Relaxed structures from a DFT study of an As dangling bond (backed by one Al, one Ga and one In) near the interface of Al2O3 on As-terminated In0.5Ga0.5As(001)

They can include metastable forms and reference structures, such as a clean host or a free molecule. Learned potentials proposed many of the starting structures, and made any amorphous part.

A reaction's end (Al58As56Ga24H4In24O81), relaxed in r2SCAN:
247
Lattice="11.849 0 0 0 11.7451 0 -0.5169 -0.4714 31.2563" pbc="T T T"
As 0.928 0.732 0.222
As 7.949 2.073 0.245
As 4.135 4.705 0.205
As 8.116 7.736 0.259
As 10.642 4.825 0.402
H 5.243 5.728 0.407
As 0.664 6.493 0.498
As 3.466 9.347 0.635
As 9.6 9.695 0.642
In 11.8 2.748 1.565
In 5.789 8.714 1.557
Ga 2.646 11.461 1.605
Ga 8.522 0 1.746
In 5.718 2.934 1.685
Ga 2.619 5.707 1.903
Ga 9.002 5.931 1.861
In 11.689 8.602 1.887
As 4.103 1.296 3.013
As 10.083 1.378 3.113
As 7.384 4.409 3.114
As 4.181 7.182 3.182
As 7.252 10.167 3.208
As 1.415 4.107 3.297
As 1.393 10.125 3.305
As 10.133 7.277 3.516
Ga 8.686 2.821 4.577
In 5.654 11.656 4.639
Ga 2.845 2.716 4.675
In 5.711 5.709 4.693
Ga 2.806 8.63 4.676
In 11.586 11.611 4.671
In 11.717 5.633 4.778
Ga 8.648 8.743 4.767
As 1.421 1.286 6.126
As 7.319 1.351 6.081
As 4.128 10.14 6.141
As 4.164 4.194 6.164
As 10.019 4.217 6.158
As 1.452 7.174 6.168
As 7.283 7.219 6.161
As 10.035 10.171 6.202
Ga 8.666 -0.099 7.602
In 5.756 2.758 7.645
In 11.67 2.764 7.598
Ga 2.791 5.69 7.603
Ga 8.667 5.739 7.597
In 11.659 8.643 7.612
In 5.714 8.69 7.648
Ga 2.764 11.577 7.616
As 4.142 1.286 9.101
As 10.052 1.321 9.068
As 1.406 4.252 9.066
As 7.318 4.281 9.089
As 4.129 7.164 9.071
As 10.036 7.186 9.08
As 1.405 10.12 9.081
As 7.333 10.167 9.089
In 11.657 -0.145 10.534
Ga 2.772 2.785 10.526
Ga 8.707 2.812 10.511
In 11.618 5.686 10.537
Ga 2.761 8.62 10.523
In 5.764 -0.14 10.607
In 5.694 5.715 10.58
Ga 8.684 8.682 10.555
As 1.369 1.372 11.988
As 7.371 1.4 12.027
As 10.055 4.199 12.033
As 1.36 7.168 11.976
As 7.295 7.202 12.017
As 4.156 10.063 11.976
As 10.091 10.137 12.022
As 4.12 4.207 12.054
Ga 2.784 -0.145 13.314
Ga 8.822 -0.011 13.449
Ga 2.662 5.666 13.437
Ga 8.639 5.67 13.425
In -0.193 8.623 13.504
In -0.214 2.764 13.585
In 5.785 2.816 13.584
In 5.675 8.602 13.557
As 4.114 1.246 14.81
As 7.51 10.14 14.754
As 1.46 10.194 14.799
As 4.005 7.061 14.92
As 9.959 7.12 14.872
As 1.293 4.318 15.066
As 7.334 4.346 15.088
As 10.127 1.309 15.165
H 6.737 11.014 15.704
Ga 2.736 2.704 16.262
Ga 2.859 8.786 16.26
Ga 8.831 8.77 16.334
In 11.447 5.759 16.526
Ga 8.514 2.702 16.564
In 5.58 5.731 16.562
In -0.056 11.448 16.552
In 4.892 0.275 17.167
As 0.755 7.93 17.496
As 6.62 8 17.495
As 4.506 3.572 17.703
As 2.109 0.779 17.751
As 7.404 0.943 17.813
As 4.615 9.462 17.899
As 10.678 9.466 17.938
As 9.937 4.45 18.262
H 1.097 7.661 18.948
Al 3 3.975 19.432
O 9.699 -0.263 19.757
O 1.4 4.681 19.765
O 6.875 5.923 19.82
Al -0.178 3.776 19.866
Al 6.923 7.869 19.908
O 0.007 1.985 19.957
Al 8.633 5.72 19.972
Al 1.582 1.1 20.091
Al 7.454 1.735 20.099
O 6.95 9.643 20.184
O 4.568 0.361 20.278
O 8.778 7.501 20.392
Al 10.406 1.081 20.499
O 9.118 2.338 20.523
Al 8.361 10.702 20.475
O 2.768 2.506 20.624
O 3.824 5.178 20.557
O 6.103 2.797 20.704
Al 5.689 10.859 20.69
Al 4.511 1.968 20.776
Al 5.475 5.772 20.877
O 7.172 0.191 21.004
Al 2.134 5.86 21.044
O 5.461 7.54 21.093
O 1.18 -0.102 21.269
O 2.639 7.537 21.41
O 11.148 3.874 21.599
O 8.74 4.973 21.604
O 0.389 6.409 21.603
Al 9.849 8.267 21.653
O -0.295 8.916 21.833
O 9.13 9.889 21.867
Al 9.328 3.332 22.015
Al 4.147 8.346 22.008
O 4.749 10.067 22.033
O 10.518 0.771 22.28
O 6.239 5.146 22.402
Al 1.086 7.875 22.387
Al 0.667 10.426 22.357
O 4.413 2.664 22.501
Al 6.189 3.342 22.456
O 1.992 4.785 22.508
Al 0.185 5.008 22.631
O 7.803 2.587 22.677
Al 2.726 3.231 22.78
Al 7.927 5.917 22.918
O 9.298 7.177 22.981
O 1.947 9.42 23.028
Al 9.746 10.878 23.194
Al 11.418 1.876 23.343
O 1.254 2.436 23.316
Al 4.804 10.993 23.6
O 10.106 3.025 23.683
O 4.11 7.74 23.715
O 5.901 0.761 23.753
O 11.42 10.747 23.805
O 8.491 0.036 24.016
Al 7.487 1.488 24.014
O 3.543 0.531 24.127
O 1.239 7.323 24.09
O 7.098 7.087 24.215
O 6.101 3.174 24.314
O -0.398 5.19 24.321
Al 4.648 1.956 24.443
O 8.312 4.879 24.39
O 6.149 10.023 24.379
O 9.074 9.448 24.526
O 3.233 3.314 24.626
Al 8.823 7.729 24.617
Al 2.591 8.586 24.561
Al 5.406 7.206 24.779
Al 9.958 4.319 24.905
O 3.779 9.982 24.857
O -0.032 1.411 25.02
Al 7.737 10.457 24.963
Al 6.681 4.637 25.11
Al 1.527 2.395 25.222
O 5.124 5.503 25.271
Al 0.824 6.103 25.319
Al -0.129 -0.282 25.391
Al 3.028 -0.287 25.679
O 7.906 1.676 25.809
Al 3.615 4.632 25.814
O 2.482 5.909 25.938
O 1.36 10.746 25.93
O 9.583 6.971 25.953
Al 5.338 9.861 26
O 0.985 3.69 26.248
O 2.464 1.309 26.293
O 4.95 1.975 26.269
O 5.343 8.103 26.317
O 2.249 8.445 26.321
O 10.323 0.039 26.481
O 9.865 3.47 26.451
Al 9.54 1.675 26.595
O 7.128 10.267 26.601
Al 6.566 2.334 26.769
O 6.822 4.098 26.756
O 0.307 6.716 26.907
O 4.426 11.12 26.886
Al 10.594 7.553 27.243
O 11.155 9.252 27.265
Al 1.148 9.559 27.34
Al 3.511 2.043 27.543
O 3.524 3.863 27.453
Al 2.157 6.987 27.476
Al 1.111 3.661 27.984
Al 5.219 7.624 28.049
Al 10.636 10.826 27.99
O 3.847 6.531 28.247
Al 9.701 3.711 28.303
Al 7.705 10.021 28.265
O 9.392 1.934 28.368
O 6.911 2.027 28.435
Al 6.765 4.85 28.351
O 6.601 6.586 28.425
O 8.418 8.465 28.371
O 0.478 11.133 28.372
O 1.863 2.138 28.626
O 11.361 4.108 28.689
O 1.693 5.299 28.701
O 1.782 8.449 28.661
O 9.063 11.117 28.728
Al 4.762 11.223 28.652
O 8.473 4.915 28.762
O 10.351 6.76 28.835
O 4.714 9.161 28.785
O 4.465 1.343 28.907
Al 3.628 4.896 28.979
O 6.558 11.174 29.017
Al 8.45 6.86 29.097
Al 8.014 0.81 29.21
O 5.434 4.103 29.223
O 2.986 11.042 29.19
Al -0.075 5.738 29.347
Al 1.561 0.462 29.351
Al 3.068 9.278 29.585
Al 5.68 2.36 29.708
H 9.513 9.425 30.47

A reaction's end (Al58As56Ga24H4In24O81), relaxed in r2SCAN:
247
Lattice="11.849 0 0 0 11.7451 0 -0.5169 -0.4714 31.2563" pbc="T T T"
As 0.933 0.719 0.223
As 4.13 4.686 0.197
As 7.952 2.067 0.255
As 8.12 7.723 0.258
As 10.641 4.8 0.395
H 5.236 5.708 0.41
As 0.661 6.471 0.494
As 3.473 9.334 0.632
As 9.606 9.681 0.637
In 11.803 2.73 1.563
In 5.796 8.697 1.55
Ga 2.651 11.444 1.602
Ga 8.526 -0.019 1.739
In 5.719 2.914 1.68
Ga 2.618 5.683 1.897
Ga 9.004 5.908 1.853
In 11.692 8.581 1.882
As 4.111 1.274 3.009
As 10.091 1.35 3.101
As 7.387 4.386 3.107
As 4.188 7.158 3.167
As 7.263 10.143 3.203
As 1.422 4.082 3.294
As 1.398 10.101 3.298
As 10.139 7.251 3.509
Ga 8.696 2.79 4.558
In 5.665 11.631 4.631
Ga 2.854 2.689 4.669
In 5.714 5.687 4.682
Ga 2.815 8.603 4.659
In 11.591 11.584 4.662
In 11.724 5.609 4.769
Ga 8.655 8.714 4.761
As 1.432 1.253 6.117
As 7.34 1.321 6.066
As 10.033 4.175 6.137
As 4.139 10.108 6.123
As 4.178 4.165 6.155
As 1.469 7.144 6.153
As 7.291 7.186 6.152
As 10.048 10.139 6.195
In 5.784 2.731 7.625
In 11.688 2.735 7.588
Ga 2.804 5.661 7.592
Ga 8.679 5.687 7.567
In 11.681 8.613 7.597
In 5.723 8.66 7.633
Ga 2.775 11.539 7.601
Ga 8.68 11.613 7.592
As 10.059 7.122 9.03
As 4.17 1.251 9.063
As 10.073 1.288 9.057
As 1.426 4.221 9.058
As 7.337 4.247 9.084
As 4.146 7.129 9.06
As 1.432 10.075 9.076
As 7.342 10.134 9.071
Ga 2.823 2.754 10.491
Ga 8.723 2.768 10.501
In 11.634 5.654 10.528
Ga 2.785 8.572 10.529
Ga 8.698 8.602 10.48
In -0.168 11.564 10.516
In 5.711 5.685 10.573
In 5.761 11.568 10.589
As 1.447 1.324 11.938
As 10.113 10.018 11.921
As 7.38 1.35 12.008
As 10.069 4.166 12.031
As 1.385 7.109 11.984
As 7.313 7.18 11.993
As 4.195 10.003 11.98
As 4.152 4.173 12.052
Ga 2.833 -0.196 13.307
Ga 8.76 11.513 13.31
Ga 8.687 5.694 13.398
In -0.101 2.758 13.495
Ga 2.687 5.609 13.465
In -0.152 8.607 13.482
In 5.809 2.772 13.584
In 5.767 8.607 13.595
As 10.348 0.968 14.804
As 4.159 1.2 14.826
As 1.448 10.211 14.802
As 3.998 7.088 14.904
As 9.98 7.131 14.853
As 7.41 10.247 14.874
As 1.379 4.189 15.12
As 7.285 4.444 15.061
H 9.369 1.876 15.515
Ga 2.895 8.857 16.249
Ga 8.781 8.763 16.3
Ga 2.781 2.49 16.418
In 11.551 5.785 16.434
In 5.762 -0.097 16.458
In 5.467 5.742 16.591
In -0.053 11.41 16.658
Ga 8.239 3.303 16.999
As 0.785 7.948 17.491
As 6.589 7.979 17.515
As 2.121 0.565 17.808
As 7.676 1.185 17.791
As 4.524 3.523 17.774
As 4.691 9.631 17.827
As 10.638 9.4 17.938
As 9.978 4.663 18.307
H 1.094 7.619 18.939
Al 2.975 4.005 19.442
O 9.689 -0.276 19.801
O 1.373 4.712 19.767
O 6.866 5.945 19.846
Al -0.191 3.788 19.896
Al 6.895 7.902 19.921
O -0.013 2.008 19.965
Al 8.618 5.789 20.029
Al 1.563 1.101 20.09
Al 7.467 1.78 20.129
O 6.932 9.675 20.185
O 4.537 0.409 20.303
O 8.743 7.554 20.444
Al 10.401 1.085 20.514
O 9.134 2.369 20.541
Al 8.341 10.714 20.525
O 2.732 2.541 20.639
O 3.802 5.213 20.559
Al 4.503 2.029 20.732
O 6.114 2.838 20.703
Al 5.647 10.893 20.653
Al 5.458 5.797 20.893
O 7.148 0.223 20.968
Al 2.114 5.891 21.053
O 5.434 7.567 21.092
O 1.136 -0.066 21.3
O 2.618 7.569 21.415
O 11.137 3.903 21.618
O 8.735 5.003 21.633
O 0.372 6.435 21.617
Al 9.829 8.302 21.698
O -0.318 8.944 21.86
O 9.096 9.914 21.921
Al 9.323 3.358 22.038
Al 4.127 8.375 22.016
O 4.733 10.091 22.021
O 10.495 0.792 22.303
O 6.228 5.173 22.417
Al 1.067 7.9 22.402
Al 0.649 10.451 22.382
O 4.409 2.704 22.482
Al 6.178 3.366 22.459
O 1.98 4.807 22.51
Al 0.178 5.034 22.649
O 7.794 2.605 22.679
Al 2.712 3.241 22.746
Al 7.915 5.944 22.947
O 9.293 7.197 23.015
O 1.932 9.442 23.041
Al 9.739 10.919 23.221
O 1.24 2.463 23.315
Al 11.409 1.898 23.357
Al 4.794 11.019 23.589
O 10.097 3.048 23.701
O 4.098 7.759 23.719
O 5.888 0.785 23.75
O 11.409 10.771 23.83
O 8.471 0.061 24.034
Al 7.47 1.516 24.027
O 3.531 0.553 24.123
O 1.228 7.341 24.101
O 7.088 7.111 24.232
O 6.096 3.189 24.317
O 11.441 5.212 24.335
Al 4.635 1.977 24.44
O 8.3 4.897 24.408
O 6.136 10.047 24.378
O 3.226 3.33 24.618
Al 8.812 7.752 24.648
Al 2.581 8.606 24.569
O 9.066 9.47 24.565
Al 5.391 7.221 24.784
Al 9.949 4.344 24.924
O 3.768 10.005 24.854
O -0.031 1.437 25.03
Al 7.72 10.476 24.973
Al 6.668 4.65 25.12
Al 1.53 2.422 25.216
O 5.114 5.517 25.274
Al 0.82 6.118 25.332
Al -0.131 -0.253 25.41
Al 3.02 -0.265 25.677
O 7.895 1.698 25.822
Al 3.603 4.645 25.812
O 2.481 5.933 25.944
O 1.357 10.766 25.938
O 9.576 6.977 25.974
Al 5.321 9.88 25.997
O 0.989 3.719 26.245
O 2.457 1.332 26.291
O 4.941 1.991 26.269
O 5.327 8.121 26.318
O 2.244 8.466 26.329
O 10.318 0.065 26.493
O 9.858 3.488 26.466
Al 9.528 1.696 26.608
O 7.108 10.282 26.608
Al 6.553 2.349 26.783
O 6.809 4.112 26.766
O 0.304 6.732 26.921
O 4.413 11.139 26.887
Al 10.591 7.571 27.255
O 11.15 9.269 27.272
Al 1.143 9.578 27.347
Al 3.505 2.058 27.543
O 3.518 3.879 27.454
Al 2.156 7.007 27.482
Al 1.111 3.678 27.983
Al 5.215 7.641 28.049
Al 10.629 10.844 27.998
Al 9.698 3.727 28.322
O 3.844 6.549 28.255
Al 7.695 10.036 28.267
O 6.902 2.044 28.448
O 9.383 1.95 28.383
Al 6.76 4.868 28.356
O 6.597 6.604 28.422
O 8.414 8.481 28.374
O 0.473 11.15 28.374
O 1.857 2.152 28.627
O 11.362 4.125 28.687
O 1.695 5.315 28.703
O 1.777 8.465 28.667
O 9.054 11.13 28.732
Al 4.756 11.238 28.652
O 8.468 4.934 28.767
O 10.349 6.777 28.846
O 4.712 9.18 28.785
O 4.457 1.359 28.908
Al 3.626 4.911 28.979
O 6.55 11.191 29.022
Al 8.447 6.874 29.097
Al 8.005 0.822 29.217
O 5.429 4.121 29.227
O 2.983 11.055 29.196
Al -0.071 5.756 29.34
Al 1.559 0.476 29.354
Al 3.067 9.291 29.589
Al 5.667 2.377 29.718
H 9.519 9.408 30.465

A reaction's end (Al58As56Ga24H4In24O81), relaxed in HSE06:
247
Lattice="11.849 0 0 0 11.7451 0 -0.5169 -0.4714 31.2563" pbc="T T T"
As 0.928 0.733 0.222
As 7.957 2.079 0.243
As 4.154 4.717 0.2
As 8.121 7.744 0.269
As 10.652 4.825 0.393
H 5.254 5.747 0.404
As 0.659 6.493 0.489
As 3.459 9.335 0.637
As 9.601 9.691 0.648
In 11.806 2.752 1.56
In 5.79 8.723 1.551
Ga 2.653 11.464 1.598
Ga 8.525 0.002 1.743
In 5.717 2.936 1.675
Ga 2.623 5.716 1.889
Ga 9.005 5.926 1.854
In 11.691 8.6 1.88
As 4.111 1.3 3.008
As 10.089 1.382 3.106
As 7.381 4.405 3.105
As 4.189 7.188 3.172
As 7.25 10.171 3.201
As 1.413 4.117 3.287
As 1.391 10.126 3.295
As 10.139 7.275 3.507
Ga 8.688 2.823 4.573
In 5.657 11.659 4.636
Ga 2.844 2.721 4.667
In 5.713 5.713 4.682
Ga 2.806 8.633 4.668
In 11.588 11.611 4.662
In 11.719 5.638 4.772
Ga 8.649 8.744 4.759
As 1.416 1.29 6.12
As 7.317 1.354 6.077
As 4.132 10.145 6.135
As 4.169 4.201 6.156
As 10.025 4.222 6.154
As 1.449 7.178 6.163
As 7.279 7.221 6.155
As 10.04 10.175 6.195
Ga 8.667 -0.097 7.599
In 5.756 2.765 7.638
In 11.671 2.768 7.593
Ga 2.792 5.695 7.6
Ga 8.669 5.743 7.594
In 11.66 8.649 7.607
In 5.715 8.693 7.641
Ga 2.765 11.584 7.612
As 4.148 1.294 9.098
As 10.057 1.326 9.066
As 1.402 4.256 9.064
As 7.314 4.285 9.086
As 4.134 7.171 9.069
As 10.042 7.192 9.077
As 1.401 10.125 9.078
As 7.33 10.168 9.085
In 11.658 -0.14 10.532
Ga 2.773 2.792 10.527
Ga 8.705 2.816 10.511
In 11.621 5.693 10.535
Ga 2.762 8.628 10.522
In 5.766 -0.134 10.601
In 5.694 5.72 10.577
Ga 8.686 8.686 10.554
As 1.364 1.378 11.989
As 7.365 1.402 12.03
As 10.059 4.207 12.032
As 1.357 7.175 11.977
As 7.291 7.205 12.016
As 4.164 10.072 11.976
As 10.096 10.141 12.022
As 4.125 4.216 12.056
Ga 2.786 -0.136 13.314
Ga 8.825 -0.007 13.45
Ga 2.664 5.676 13.441
Ga 8.638 5.674 13.427
In -0.192 8.629 13.506
In -0.215 2.772 13.584
In 5.784 2.822 13.584
In 5.678 8.608 13.554
As 4.106 1.266 14.816
As 7.507 10.143 14.756
As 1.464 10.197 14.799
As 4.013 7.074 14.924
As 9.962 7.127 14.873
As 1.282 4.332 15.067
As 7.328 4.35 15.092
As 10.132 1.317 15.166
H 6.737 11.02 15.706
Ga 2.728 2.726 16.267
Ga 2.861 8.794 16.27
Ga 8.834 8.778 16.333
In 11.441 5.77 16.53
In -0.042 11.46 16.54
Ga 8.514 2.707 16.571
In 5.578 5.737 16.563
In 4.888 0.289 17.159
As 0.743 7.945 17.487
As 6.614 8.008 17.496
As 4.515 3.571 17.708
As 2.119 0.791 17.756
As 7.398 0.936 17.814
As 4.63 9.477 17.896
As 10.687 9.486 17.921
As 9.943 4.449 18.267
H 1.081 7.671 18.937
Al 3.005 3.965 19.443
O 9.689 -0.26 19.76
O 1.408 4.669 19.774
O 6.879 5.926 19.828
Al -0.172 3.766 19.876
Al 6.921 7.866 19.911
O 0.006 1.976 19.964
Al 8.635 5.721 19.981
Al 1.579 1.088 20.102
Al 7.454 1.726 20.102
O 6.949 9.638 20.192
O 4.559 0.35 20.295
O 8.78 7.5 20.395
Al 10.402 1.076 20.506
O 9.117 2.336 20.527
Al 8.355 10.703 20.477
O 2.771 2.498 20.649
O 3.829 5.171 20.564
O 6.104 2.786 20.71
Al 5.683 10.849 20.689
Al 4.517 1.956 20.786
Al 5.479 5.767 20.883
O 7.162 0.183 21.003
Al 2.141 5.848 21.056
O 5.46 7.533 21.098
O 1.162 -0.118 21.269
O 2.641 7.528 21.416
O 11.154 3.865 21.606
O 8.746 4.968 21.608
O 0.402 6.392 21.613
Al 9.835 8.268 21.662
O -0.305 8.896 21.843
O 9.131 9.894 21.867
Al 9.33 3.325 22.019
Al 4.146 8.339 22.014
O 4.748 10.059 22.039
O 10.515 0.768 22.285
O 6.246 5.135 22.403
Al 1.085 7.863 22.39
Al 0.65 10.412 22.358
O 4.422 2.654 22.508
Al 6.194 3.332 22.46
O 2.002 4.772 22.513
Al 0.199 4.99 22.64
O 7.806 2.579 22.682
Al 2.731 3.214 22.764
Al 7.928 5.902 22.924
O 9.271 7.179 22.983
O 1.934 9.411 23.027
Al 9.736 10.874 23.203
Al 11.424 1.872 23.337
O 1.256 2.436 23.309
Al 4.801 10.988 23.605
O 10.112 3.019 23.682
O 4.107 7.739 23.72
O 5.901 0.755 23.767
O 11.409 10.74 23.809
O 8.483 0.033 24.027
Al 7.483 1.488 24.024
O 3.548 0.525 24.131
O 1.24 7.315 24.09
O 7.087 7.055 24.239
O 6.11 3.168 24.319
O -0.393 5.182 24.327
Al 4.649 1.95 24.448
O 8.32 4.871 24.393
O 6.137 10.016 24.386
O 9.05 9.443 24.518
O 3.233 3.303 24.622
Al 8.806 7.723 24.621
Al 2.583 8.583 24.558
Al 5.391 7.194 24.787
Al 9.964 4.305 24.904
O 3.77 9.978 24.859
O -0.012 1.403 25.004
Al 7.721 10.454 24.963
Al 6.677 4.647 25.102
Al 1.539 2.389 25.214
O 5.108 5.491 25.267
Al 0.822 6.108 25.324
Al -0.125 -0.28 25.389
Al 3.028 -0.291 25.68
O 7.904 1.676 25.814
Al 3.599 4.621 25.813
O 2.475 5.906 25.944
O 1.359 10.746 25.933
O 9.584 6.99 25.955
Al 5.329 9.851 26.003
O 0.998 3.678 26.245
O 2.469 1.304 26.291
O 4.948 1.98 26.27
O 5.332 8.094 26.321
O 2.233 8.441 26.314
O 10.338 0.057 26.486
O 9.866 3.463 26.452
Al 9.531 1.677 26.606
O 7.12 10.255 26.6
Al 6.562 2.348 26.761
O 6.82 4.111 26.75
O 0.305 6.716 26.915
O 4.423 11.114 26.884
Al 10.592 7.558 27.245
O 11.152 9.257 27.269
Al 1.143 9.558 27.339
Al 3.509 2.04 27.541
O 3.517 3.86 27.454
Al 2.156 6.991 27.473
Al 1.119 3.657 27.979
Al 10.641 10.834 27.989
Al 5.213 7.62 28.054
Al 9.7 3.715 28.307
Al 6.763 4.853 28.349
O 3.84 6.53 28.251
Al 7.703 10.023 28.261
O 9.385 1.94 28.373
O 6.909 2.031 28.425
O 6.595 6.586 28.434
O 8.411 8.469 28.385
O 0.482 11.126 28.376
O 1.867 2.132 28.624
Al 4.763 11.224 28.646
O 11.364 4.106 28.677
O 1.693 5.291 28.704
O 1.791 8.454 28.653
O 9.061 11.122 28.714
O 8.47 4.919 28.759
O 10.347 6.76 28.831
O 4.717 9.16 28.787
O 4.465 1.341 28.902
Al 3.622 4.894 28.974
O 6.559 11.178 29.011
Al 8.446 6.864 29.101
Al 8.007 0.812 29.201
O 5.434 4.101 29.216
O 2.995 11.043 29.196
Al -0.076 5.735 29.333
Al 1.566 0.459 29.352
Al 3.072 9.279 29.585
Al 5.68 2.36 29.696
H 9.502 9.432 30.476
